Relaxed structures: I4/mcm W5Si3(100) on P63mc AlN(10-10)

1 cell of W5Si3(100) on 3 of AlN(10-10), with [001] along [0001]; the film is strained by +0.9% and −3.0% in the plane and +1.0% along its normal. The learned potential PET-MAD placed the film on the substrate, for up to three pairs of terminations. DFT then relaxed up to 6 Å on each side of the interface, with the rest of the substrate held and the rest of the film rigid, and the same atoms of each slab alone.

The strained slab of I4/mcm W5Si3(100) alone (18 Si and 30 W atoms), relaxed in r2SCAN+rVV10:
48
Lattice="0 4.9718 0 -9.3047 0 0 0 0 28" pbc="T T F"
W -1.696 0.593 6.833
W -3.055 3.079 6.832
Si -4.128 0.593 7.383
Si -0.624 3.079 7.385
W -9.157 0.593 8.519
W -4.901 3.079 8.517
Si -7.029 1.836 8.857
Si -7.029 4.322 8.858
W -2.377 1.836 9.179
W -2.377 4.322 9.178
W -4.953 0.593 9.881
W -9.104 3.079 9.882
Si -0.802 0.593 10.815
Si -3.951 3.078 10.814
W -7.658 0.594 11.254
W -6.4 3.079 11.253
W -3.087 0.593 11.837
W -1.666 3.079 11.837
Si -5.472 0.587 12.38
Si -8.586 3.079 12.38
W -4.46 3.075 13.248
W -0.294 0.598 13.251
W -7.026 1.835 13.995
Si -2.379 1.834 13.998
W -7.031 4.32 14
Si -2.378 4.32 13.996
W -4.459 0.588 14.75
W -0.296 3.08 14.745
Si -8.595 0.6 15.611
Si -5.462 3.072 15.612
W -1.676 0.592 16.133
W -3.078 3.078 16.136
W -6.4 0.593 16.756
W -7.657 3.078 16.753
Si -3.963 0.588 17.161
Si -0.788 3.077 17.157
W -9.078 0.592 18.08
W -4.976 3.077 18.079
W -2.377 1.835 18.763
W -2.373 4.321 18.764
Si -7.027 4.318 19.148
Si -7.026 1.832 19.152
W -4.871 0.588 19.478
W -9.181 3.074 19.472
Si -0.584 0.588 20.496
Si -4.167 3.072 20.502
W -2.976 0.598 21.173
W -1.767 3.085 21.17
